Relaxed structures from a DFT study of interstitial H in amorphous In-Zn oxide (In:Zn = 5:1)

They can include metastable forms and reference structures, such as a clean host or a free molecule. Learned potentials proposed many of the starting structures, and made any amorphous part.

A periodic cell (HIn60O102Zn12, charge -1), relaxed in r2SCAN:
175
Lattice="13.2983 0 0 0 13.2983 0 0 0 13.2983" pbc="T T T"
O 5.939 11.238 0.023
Zn 6.371 13.154 0.201
In 12.528 5.336 0.251
O 11.04 6.864 0.346
In 7.907 10.395 0.376
In 0.573 11.752 0.351
O 0.802 0.688 0.531
O 0.515 3.711 0.523
In 6.827 5.439 0.478
In 4.265 7.52 0.481
O 8.536 8.335 0.539
O 3.287 2.672 0.834
In 10.944 8.979 0.754
O 2.914 12.177 0.775
O 0.627 6.792 0.928
In 10.31 12.944 0.856
O 13 9.793 0.98
O 2.946 8.973 1.088
H 12.081 12.325 1.067
O 9.92 10.8 1.17
O 3.352 5.558 1.426
O 11.511 1.538 1.746
Zn 10.474 3.414 1.666
O 5.925 7.13 1.725
O 6.12 0.948 1.778
O 8.584 5.731 1.905
In 5.08 2.672 2.018
In 1.862 3.765 2.108
O 6.056 4.499 2.272
O 11.666 4.821 2.331
Zn 10.463 6.362 2.393
In 7.86 7.823 2.515
In 0.071 0.556 2.577
O 8.936 2.709 2.554
O 7.586 9.99 2.616
O 0.87 11.812 2.562
In 1.284 7.201 2.783
O 10.226 8.32 2.817
Zn 2.84 11.9 2.756
O 9.338 12.994 2.784
Zn 4.745 5.941 2.894
Zn 13.088 10.248 2.959
In 7.581 0.979 3.179
In 9.538 10.771 3.245
O 0.867 2.321 3.292
In 7.818 4.374 3.399
O 3.581 3.214 3.459
O 1.082 5.22 3.551
In 10.505 1.395 3.686
O 3.152 0.195 3.784
O 3.068 7.373 3.776
O 0.058 8.504 3.761
O 4.149 10.94 3.85
O 12.032 0.024 4.028
O 11.451 10.459 4.129
O 6.453 2.636 4.252
In 12.386 4.612 4.345
O 7.629 6.709 4.312
O 6.654 12.716 4.337
In 6.47 10.58 4.38
O 10.972 6.191 4.636
In 11.476 8.302 4.744
O 5.686 8.731 4.708
In 2.279 1.809 4.754
O 4.729 5.531 4.829
In 3.654 9.124 4.752
O 8.781 1.334 4.923
O 11.338 2.905 4.862
In 2.552 5.504 5.054
O 8.546 10.88 5.126
In 4.675 12.869 5.073
In 4.777 3.442 5.241
O 8.348 4.351 5.361
Zn 6.038 6.981 5.408
In 11.943 11.982 5.551
In 9.117 6.198 5.762
In 8.368 12.882 5.913
O 4.17 1.413 5.952
O 2.665 3.633 6.004
O 9.765 8.238 6.048
O 0.776 1.308 6.171
In 7.587 2.637 6.245
O 0.031 4.778 6.232
O 5.426 11.458 6.447
O 10.611 0.119 6.513
O 0.39 11.437 6.509
O 2.088 6.729 6.553
In 11.05 2.166 6.754
O 12.451 8.158 6.766
O 3.265 9.302 6.754
Zn 9.166 10.008 6.845
O 7.041 0.809 7.139
O 11.041 10.769 7.127
O 5.672 3.546 7.198
In 0.954 3.159 7.299
O 5.653 7.085 7.32
O 9.248 2.854 7.479
In 0.204 6.465 7.47
In 1.06 13.146 7.617
O 8.555 11.785 7.712
In 12.862 9.955 7.837
O 8.956 6.152 7.901
In 3.455 7.478 7.865
In 4.451 1.78 7.97
In 10.454 7.655 8.02
In 4.075 10.743 8.044
O 12.319 2.743 8.212
In 6.656 12.308 8.298
O 2.266 1.742 8.447
In 10.497 12.404 8.408
In 5.806 5.258 8.5
Zn 6.862 8.399 8.498
O 8.717 9 8.539
O 2.418 11.925 8.595
O 4.744 13.068 8.58
O 11.878 6.151 8.849
O 12.625 12.942 8.837
O 6.017 10.243 8.931
O 1.393 7.194 9.085
O 1.004 4.212 9.204
O 3.974 5.921 9.343
O 11.461 8.965 9.347
In 8.907 2.62 9.429
O 3.73 8.88 9.464
O 10.011 0.843 9.646
O 0.573 10.291 9.622
O 7.172 4.066 9.69
In 12.168 4.144 9.796
O 6.65 6.916 9.829
O 4.811 2.235 9.98
In 8.515 5.77 9.999
O 10.085 4.149 10.28
In 1.772 2.43 10.362
In 1.842 8.796 10.374
In 9.566 9.589 10.436
O 10.232 11.652 10.38
O 6.866 12.69 10.448
In 1.779 5.685 10.533
In 4.661 0.16 10.622
In 1.813 11.864 10.583
In 12.002 0.352 10.669
O 9.733 7.264 10.81
In 11.858 7.296 10.774
In 4.766 7.359 10.784
O 13.024 2.225 11.044
In 6.055 10.605 11.049
Zn 12.434 10.286 11.103
O 4.07 11.49 11.081
O 2.462 0.571 11.216
In 8.846 13.158 11.227
In 6.264 2.777 11.331
O 8.239 2.1 11.428
O 2.622 3.998 11.434
O 12.917 5.51 11.383
O 0.1 8.42 11.523
O 7.936 10.063 11.593
O 13.214 12.096 11.631
O 2.674 7.248 11.76
O 10.976 9.402 12.013
Zn 9.438 3.644 12.126
O 5.012 8.936 12.192
O 1.894 10.345 12.195
O 8.286 5.27 12.263
O 10.891 0.699 12.403
O 5.047 0.914 12.51
O 5.146 6.093 12.484
Zn 9.277 6.921 12.741
In 3.838 4.447 12.972
O 5.801 3.601 13.134
O 11.036 3.696 13.131
In 3.872 10.576 13.097
In 12.55 2.123 13.166
O 8.338 12.71 13.216
In 2.95 0.816 13.278
In 1.159 8.532 13.277

A periodic cell (HIn60O102Zn12, charge -1), relaxed in HSE06:
175
Lattice="13.2983 0 0 0 13.2983 0 0 0 13.2983" pbc="T T T"
O 5.948 11.189 0.046
Zn 6.364 13.114 0.232
In 12.535 5.341 0.252
O 11.043 6.866 0.345
In 7.909 10.36 0.36
In 0.563 11.752 0.374
O 0.776 0.676 0.546
In 6.824 5.412 0.468
In 4.288 7.504 0.468
O 8.513 8.312 0.542
O 0.495 3.711 0.552
In 10.955 8.982 0.749
O 3.265 2.653 0.807
O 2.838 12.113 0.767
O 0.628 6.802 0.936
In 10.292 12.927 0.851
O 2.973 8.951 1.046
O 13.02 9.793 0.965
H 12.053 12.306 1.099
O 9.898 10.782 1.172
O 3.368 5.517 1.404
Zn 10.508 3.413 1.695
O 5.929 7.074 1.712
O 6.167 0.959 1.789
O 11.517 1.539 1.762
O 8.571 5.712 1.918
In 5.059 2.627 1.951
In 1.869 3.739 2.111
O 6.094 4.415 2.229
O 11.672 4.844 2.356
Zn 10.454 6.367 2.363
In 7.857 7.804 2.505
In 0.046 0.552 2.591
O 8.962 2.704 2.585
O 7.589 9.967 2.616
O 0.84 11.823 2.587
Zn 4.765 5.831 2.842
In 1.232 7.188 2.805
O 10.241 8.313 2.798
Zn 2.821 11.9 2.774
O 9.329 12.992 2.774
Zn 13.057 10.254 2.958
In 7.581 0.984 3.212
In 9.517 10.783 3.243
O 0.914 2.275 3.283
O 3.62 3.173 3.43
In 7.828 4.344 3.402
O 1.086 5.203 3.554
In 10.499 1.387 3.69
O 0.009 8.502 3.748
O 3.152 0.168 3.837
O 2.988 7.408 3.813
O 4.144 10.932 3.856
O 12.022 0.035 4.056
O 11.417 10.472 4.134
O 6.481 2.637 4.301
O 7.638 6.745 4.314
In 6.453 10.586 4.33
O 6.629 12.708 4.345
In 12.371 4.633 4.371
O 10.973 6.202 4.675
In 11.453 8.309 4.737
O 5.67 8.76 4.714
In 2.29 1.797 4.767
O 4.72 5.518 4.779
In 3.646 9.133 4.759
O 8.791 1.31 4.933
O 11.35 2.901 4.854
In 2.559 5.524 5.042
O 8.52 10.897 5.118
In 4.672 12.877 5.114
In 4.774 3.429 5.23
O 8.316 4.381 5.369
Zn 6.019 6.994 5.372
In 11.92 11.982 5.561
In 9.114 6.218 5.753
In 8.345 12.879 5.926
O 4.173 1.426 5.98
O 2.654 3.639 5.957
O 9.771 8.258 6.046
O 0.814 1.314 6.208
In 7.589 2.641 6.248
O 0.031 4.795 6.242
O 10.623 0.126 6.537
O 0.36 11.452 6.525
O 5.38 11.496 6.498
O 2.112 6.684 6.586
In 11.064 2.165 6.739
O 12.459 8.18 6.772
O 3.267 9.296 6.755
Zn 9.158 10.029 6.847
O 7.045 0.812 7.129
O 11.031 10.787 7.148
O 5.65 3.562 7.197
In 0.969 3.177 7.3
O 5.652 7.093 7.292
O 9.26 2.836 7.462
In 0.211 6.489 7.461
In 1.045 13.139 7.633
O 8.534 11.808 7.722
In 12.851 9.971 7.847
O 9.002 6.179 7.883
In 3.463 7.482 7.867
In 4.44 1.807 8.004
In 10.472 7.687 8.002
In 4.06 10.734 8.052
O 12.317 2.774 8.189
In 6.629 12.334 8.308
In 10.485 12.419 8.419
O 2.284 1.798 8.469
In 5.811 5.295 8.452
Zn 6.862 8.434 8.51
O 8.728 9.012 8.546
O 2.426 11.942 8.595
O 4.752 13.132 8.641
O 11.892 6.175 8.838
O 6.001 10.264 8.94
O 12.624 12.948 8.861
O 1.391 7.185 9.09
O 0.99 4.213 9.211
O 4.003 5.93 9.327
In 8.989 2.637 9.414
O 11.458 8.97 9.353
O 3.726 8.871 9.456
O 7.222 4.129 9.612
O 0.59 10.28 9.609
O 10.029 0.846 9.67
In 12.177 4.174 9.763
O 6.653 6.929 9.807
O 4.879 2.252 10.018
In 8.535 5.815 9.956
O 10.11 4.182 10.264
In 1.745 2.428 10.377
In 1.846 8.785 10.371
In 9.576 9.605 10.439
O 10.202 11.666 10.374
In 1.759 5.685 10.533
O 6.872 12.688 10.461
In 1.845 11.853 10.587
In 4.697 0.197 10.679
In 12.018 0.323 10.701
In 4.766 7.349 10.776
O 9.75 7.263 10.813
In 11.866 7.294 10.751
In 6.059 10.611 11.05
O 13.021 2.202 11.06
Zn 12.471 10.257 11.119
O 4.093 11.505 11.089
O 2.445 0.571 11.209
In 6.353 2.963 11.221
In 8.835 13.17 11.216
O 8.256 2.149 11.375
O 2.6 4.002 11.423
O 12.904 5.511 11.38
O 0.099 8.401 11.526
O 7.929 10.038 11.584
O 13.246 12.067 11.649
O 2.67 7.226 11.739
O 10.973 9.419 12.02
Zn 9.468 3.683 12.11
O 1.93 10.287 12.132
O 5.016 8.919 12.172
O 8.267 5.27 12.251
O 10.917 0.684 12.424
O 5.14 6.076 12.473
O 4.938 0.781 12.626
Zn 9.279 6.923 12.73
In 3.831 4.424 12.945
O 5.788 3.586 13.06
In 3.873 10.561 13.074
In 12.545 2.125 13.175
O 11.04 3.699 13.151
O 8.345 12.712 13.192
In 2.901 0.772 13.281
In 1.179 8.521 13.265

A periodic cell (HIn60O102Zn12, charge -1), relaxed in r2SCAN:
175
Lattice="13.2983 0 0 0 13.2983 0 0 0 13.2983" pbc="T T T"
In 2.893 0.757 0.012
O 5.936 11.183 0.04
In 12.521 5.322 0.279
In 0.732 11.68 0.331
Zn 6.285 13.105 0.281
O 11.045 6.882 0.382
In 4.286 7.463 0.409
In 7.941 10.431 0.367
O 0.76 0.607 0.549
In 6.829 5.399 0.465
O 8.581 8.361 0.543
O 0.467 3.666 0.553
O 3.252 2.648 0.817
In 10.972 9.007 0.755
O 2.898 12.095 0.847
O 0.666 6.753 0.907
O 13.028 9.808 0.941
In 10.121 13.046 0.88
O 2.981 8.91 1.05
O 10.068 10.916 1.169
O 3.372 5.512 1.37
Zn 10.078 3.902 1.611
O 11.542 1.206 1.693
O 5.98 7.1 1.651
O 6.104 0.924 1.85
O 8.703 5.534 1.873
In 5.067 2.659 1.96
In 1.864 3.745 2.105
O 6.028 4.493 2.256
O 11.653 4.879 2.329
Zn 10.511 6.472 2.478
In 7.846 7.901 2.492
O 0.735 11.808 2.498
O 8.929 2.717 2.574
O 7.647 10.068 2.564
In 0.116 0.526 2.66
In 1.347 7.17 2.763
O 10.172 8.403 2.824
O 9.287 13.01 2.827
Zn 4.715 5.973 2.877
Zn 2.771 11.758 2.865
Zn 13.177 10.15 2.986
In 7.563 1.013 3.261
O 0.852 2.329 3.302
In 9.594 10.795 3.255
O 3.593 3.129 3.456
In 7.735 4.395 3.458
In 10.512 1.486 3.6
O 1.098 5.194 3.551
O 13.213 8.336 3.627
O 3.158 7.251 3.709
H 2.095 9.955 3.736
O 4.445 11.116 3.77
O 2.891 0.029 3.982
O 12.009 0.096 4.1
O 11.505 10.462 4.144
O 7.634 6.732 4.22
O 6.483 2.655 4.29
In 12.394 4.655 4.331
In 6.494 10.635 4.332
O 5.635 8.76 4.532
O 6.702 12.801 4.477
O 10.931 6.218 4.624
In 3.578 9.249 4.564
In 2.248 1.812 4.792
O 11.334 2.957 4.82
O 4.782 5.492 4.832
In 11.455 8.33 4.775
O 8.846 1.388 4.958
In 2.597 5.51 5.038
O 8.563 10.899 5.115
In 4.655 12.871 5.079
In 4.778 3.415 5.245
Zn 5.997 7.057 5.315
O 8.195 4.451 5.433
In 11.944 12 5.565
In 9.085 6.245 5.757
In 8.416 12.922 5.948
O 4.175 1.418 5.966
O 2.648 3.639 6.004
O 9.737 8.266 6.048
O 0.729 1.333 6.209
O 13.279 4.781 6.25
In 7.619 2.66 6.285
O 2.069 6.733 6.522
O 0.385 11.448 6.529
O 5.431 11.518 6.512
O 10.622 0.121 6.565
O 3.385 9.282 6.647
In 11.092 2.166 6.697
O 12.441 8.175 6.77
Zn 9.148 10.035 6.852
O 11.036 10.769 7.132
O 5.65 3.534 7.216
O 7.181 0.874 7.278
In 0.938 3.178 7.316
O 5.717 7.127 7.252
O 9.331 2.949 7.446
In 0.198 6.475 7.459
In 1.067 13.152 7.628
O 8.547 11.782 7.73
In 3.489 7.495 7.777
O 8.975 6.18 7.892
In 12.859 9.978 7.853
In 4.421 1.823 8.013
In 10.465 7.68 8.015
In 4.082 10.708 8.004
O 12.309 2.72 8.222
In 6.633 12.333 8.293
In 5.844 5.3 8.41
In 10.501 12.395 8.429
O 2.25 1.758 8.472
Zn 6.876 8.422 8.475
O 8.735 9.008 8.55
O 2.444 11.913 8.568
O 4.751 13.149 8.632
O 11.873 6.161 8.851
O 6.025 10.24 8.935
O 12.654 12.9 8.884
O 1.38 7.173 9.076
O 0.968 4.197 9.227
O 4.003 5.935 9.251
In 8.945 2.59 9.367
O 3.725 8.872 9.409
O 11.475 8.974 9.357
O 7.211 4.09 9.614
O 0.596 10.289 9.63
O 10.029 0.829 9.666
In 12.142 4.144 9.778
O 6.669 6.917 9.788
In 8.537 5.782 9.97
O 4.802 2.27 10.051
O 10.077 4.143 10.267
In 1.859 8.776 10.344
In 1.708 2.405 10.397
In 9.575 9.589 10.441
O 10.231 11.648 10.397
In 1.738 5.68 10.536
O 6.854 12.678 10.464
In 1.844 11.85 10.563
In 4.684 0.186 10.678
In 12.009 0.3 10.713
In 4.772 7.333 10.721
O 9.736 7.262 10.824
In 11.859 7.29 10.772
In 6.057 10.594 11.041
O 12.97 2.193 11.11
Zn 12.461 10.259 11.121
O 4.076 11.493 11.095
O 2.424 0.55 11.226
In 6.328 2.927 11.234
In 8.821 13.142 11.212
O 8.241 2.104 11.377
O 2.576 3.992 11.424
O 12.882 5.492 11.402
O 0.12 8.398 11.507
O 7.952 10.082 11.599
O 2.69 7.226 11.725
O 13.22 12.049 11.686
O 10.988 9.381 12.013
Zn 9.441 3.614 12.083
O 5.024 8.898 12.14
O 1.929 10.312 12.182
O 8.287 5.26 12.253
O 10.838 0.603 12.417
O 5.159 6.03 12.414
O 4.929 0.805 12.627
Zn 9.296 6.913 12.748
In 3.84 4.393 12.928
O 5.813 3.546 13.111
In 3.899 10.54 13.103
In 12.474 2.098 13.245
O 10.96 3.669 13.204
O 8.249 12.7 13.212
In 1.181 8.489 13.255

A periodic cell (HIn60O102Zn12, charge -1), relaxed in HSE06:
175
Lattice="13.2983 0 0 0 13.2983 0 0 0 13.2983" pbc="T T T"
In 2.866 0.74 0.009
O 5.942 11.155 0.052
In 12.522 5.324 0.29
In 0.742 11.665 0.332
Zn 6.283 13.083 0.3
O 11.052 6.885 0.384
In 4.316 7.468 0.402
In 7.945 10.412 0.354
In 6.817 5.382 0.463
O 8.575 8.353 0.549
O 0.749 0.59 0.55
O 0.446 3.663 0.584
In 10.979 9.008 0.746
O 3.241 2.639 0.797
O 2.885 12.075 0.845
O 0.666 6.761 0.913
O 13.04 9.798 0.929
In 10.107 13.036 0.878
O 3.006 8.902 1.007
O 10.064 10.909 1.173
O 3.383 5.49 1.357
Zn 10.092 3.907 1.635
O 5.988 7.069 1.644
O 11.534 1.189 1.693
O 6.148 0.956 1.842
In 5.056 2.646 1.914
O 8.703 5.529 1.893
In 1.866 3.71 2.113
O 6.056 4.448 2.238
O 11.661 4.895 2.35
Zn 10.514 6.481 2.474
In 7.852 7.883 2.483
O 0.724 11.806 2.49
O 8.947 2.714 2.598
O 7.657 10.046 2.553
In 0.093 0.506 2.653
In 1.314 7.143 2.779
O 10.187 8.409 2.815
O 9.278 13.007 2.816
Zn 4.704 5.921 2.854
Zn 2.777 11.765 2.876
Zn 13.162 10.147 2.981
In 7.564 1.018 3.28
O 0.901 2.264 3.288
In 9.591 10.792 3.251
O 3.619 3.092 3.436
In 7.744 4.377 3.462
In 10.511 1.472 3.604
O 1.097 5.165 3.555
O 13.207 8.334 3.633
O 3.118 7.247 3.715
H 2.108 9.945 3.734
O 4.458 11.115 3.785
O 2.899 13.293 4.046
O 12.003 0.091 4.107
O 7.646 6.751 4.225
O 11.491 10.468 4.154
O 6.505 2.661 4.328
In 6.491 10.633 4.272
In 12.379 4.666 4.354
O 5.628 8.772 4.524
O 6.688 12.792 4.47
O 10.939 6.231 4.644
In 3.581 9.247 4.563
In 2.258 1.787 4.806
O 11.359 2.94 4.817
O 4.769 5.476 4.804
In 11.457 8.338 4.778
O 8.853 1.366 4.96
In 2.594 5.51 5.038
O 8.545 10.905 5.098
In 4.66 12.867 5.114
In 4.773 3.402 5.236
Zn 5.988 7.06 5.294
O 8.226 4.453 5.425
In 11.929 12.005 5.574
In 9.09 6.257 5.75
In 8.388 12.916 5.945
O 4.182 1.427 5.985
O 2.636 3.634 5.972
O 9.754 8.274 6.05
O 0.763 1.333 6.243
In 7.617 2.662 6.281
O 13.291 4.804 6.256
O 2.096 6.706 6.547
O 0.357 11.462 6.549
O 10.627 0.129 6.575
O 3.4 9.273 6.64
O 5.394 11.551 6.563
In 11.076 2.167 6.69
O 12.455 8.199 6.775
Zn 9.145 10.051 6.848
O 11.027 10.79 7.147
O 7.164 0.868 7.24
O 5.639 3.549 7.213
O 5.725 7.123 7.235
In 0.941 3.188 7.318
O 9.316 2.922 7.45
In 0.209 6.501 7.45
In 1.053 13.146 7.647
O 8.527 11.802 7.724
In 3.514 7.494 7.769
O 9.008 6.198 7.88
In 12.843 9.996 7.863
In 4.411 1.846 8.033
In 10.472 7.704 8.007
In 4.067 10.697 8.007
O 12.29 2.763 8.191
In 6.612 12.355 8.298
In 5.849 5.315 8.39
In 10.482 12.415 8.431
O 2.257 1.802 8.495
Zn 6.875 8.443 8.489
O 8.742 9.018 8.553
O 2.451 11.929 8.576
O 4.759 13.2 8.674
O 11.881 6.189 8.841
O 6.006 10.252 8.945
O 12.641 12.914 8.897
O 1.364 7.151 9.089
O 0.943 4.191 9.241
O 4.031 5.95 9.233
In 8.985 2.606 9.377
O 3.705 8.865 9.394
O 11.47 8.979 9.36
O 7.236 4.133 9.585
O 0.61 10.281 9.618
O 10.028 0.834 9.682
In 12.131 4.188 9.732
O 6.668 6.927 9.778
In 8.541 5.815 9.944
O 4.844 2.286 10.07
O 10.088 4.169 10.258
In 1.849 8.759 10.329
In 1.684 2.405 10.411
In 9.577 9.603 10.441
O 10.201 11.655 10.383
O 6.863 12.676 10.467
In 1.689 5.677 10.556
In 1.866 11.842 10.568
In 4.699 0.212 10.707
In 12.014 0.279 10.735
In 4.763 7.328 10.714
O 9.745 7.257 10.825
In 11.858 7.3 10.762
In 6.062 10.603 11.039
O 12.974 2.153 11.136
Zn 12.483 10.245 11.133
O 4.091 11.507 11.105
O 2.419 0.551 11.225
In 6.364 3.006 11.193
In 8.818 13.15 11.208
O 8.245 2.139 11.354
O 2.551 4 11.424
O 12.858 5.499 11.402
O 0.119 8.391 11.51
O 7.943 10.058 11.596
O 2.673 7.218 11.702
O 13.238 12.033 11.69
O 10.982 9.387 12.011
Zn 9.456 3.648 12.077
O 5.02 8.893 12.116
O 1.937 10.303 12.167
O 8.272 5.266 12.264
O 10.839 0.575 12.425
O 5.145 6.033 12.409
O 4.887 0.747 12.672
Zn 9.3 6.915 12.746
In 3.825 4.394 12.911
O 5.791 3.554 13.067
In 3.903 10.539 13.085
O 10.96 3.664 13.222
In 1.199 8.478 13.246
O 8.254 12.687 13.196
In 12.469 2.093 13.253
